Relaxed crystal structures

BaMgCdSe3 (Cmcm), relaxed in r2SCAN+rVV10:
{"group": "Cmcm", "cell": {"a": 4.26, "b": 14.168, "c": 10.485}, "sites": [["Ba", "4c", 0, 0.2443, 0.25], ["Mg", "4a", 0, 0, 0], ["Cd", "4c", 0, 0.5261, 0.25], ["Se", "4c", 0, 0.9197, 0.25], ["Se", "8f", 0, 0.3689, 0.5482]]}

Mg2CdSe3 (C2/m), relaxed in r2SCAN+rVV10:
{"group": "C2/m", "cell": {"a": 6.774, "b": 11.736, "c": 6.773, "beta": 109.5}, "sites": [["Cd", "4g", 0, 0.1658, 0], ["Mg", "2b", 0, 0.5, 0], ["Mg", "2c", 0, 0, 0.5], ["Mg", "4h", 0, 0.6688, 0.5], ["Se", "4i", 0.2584, 0, 0.2557], ["Se", "8j", 0.249, 0.3362, 0.2573]]}
